Relaxed surfaces of CrIr5 (C2/m)

Miller indices refer to the conventional cell with roughly a = 4.7 Å, b = 8.1 Å, c = 4.7 Å, beta = 109.5°. A slab's termination, or an adsorbate's site, needn't be the most stable one. Unless it was free, the lattice is the bulk crystal's, which may come from another functional.

A (001) slab (4 Cr and 20 Ir atoms), relaxed in RPBE with the first 12 atoms held:
24
Lattice="4.7275 0 0 -0.006 8.1868 0 0 0 20.9942" pbc="T T F"
Ir 2.345 1.37 9.386
Ir 0.011 2.713 9.383
Ir 2.359 4.088 9.385
Ir 4.706 5.463 9.386
Ir 2.372 6.807 9.383
Ir 4.719 8.182 9.385
Cr 0.784 1.358 11.609
Ir 3.145 2.728 11.609
Ir 0.784 4.081 11.608
Cr 3.145 5.451 11.609
Ir 0.778 6.821 11.609
Ir 3.145 8.174 11.608
Cr 1.573 2.734 7.135
Cr 3.933 6.827 7.135
Ir 1.572 0.028 7.195
Ir 3.962 1.368 7.194
Ir 3.933 4.121 7.195
Ir 1.595 5.462 7.194
Ir 1.56 2.705 13.746
Ir 3.92 6.798 13.746
Ir 1.559 0.02 13.761
Ir 3.965 1.363 13.759
Ir 3.92 4.113 13.761
Ir 1.599 5.456 13.759

A (001) slab (4 Cr and 20 Ir atoms), relaxed in RPBE with the first 12 atoms held:
24
Lattice="4.7275 0 0 -0.006 8.1868 0 0 0 20.9942" pbc="T T F"
Ir 1.559 0.02 5.983
Ir 3.965 1.363 5.986
Ir 1.56 2.705 5.998
Ir 3.92 4.113 5.983
Ir 1.599 5.456 5.986
Ir 3.92 6.798 5.998
Cr 0.784 1.358 8.135
Ir 3.145 2.728 8.135
Ir 0.784 4.081 8.136
Cr 3.145 5.451 8.135
Ir 0.778 6.821 8.135
Ir 3.145 8.174 8.136
Ir 2.346 1.377 10.34
Ir 0.018 2.715 10.339
Ir 2.364 4.088 10.344
Ir 4.707 5.471 10.34
Ir 2.379 6.808 10.339
Ir -0.003 8.181 10.344
Ir 1.576 0.032 12.537
Ir 3.964 1.372 12.538
Ir 3.936 4.125 12.537
Ir 1.598 5.465 12.538
Cr 1.576 2.738 12.6
Cr 3.937 6.831 12.6
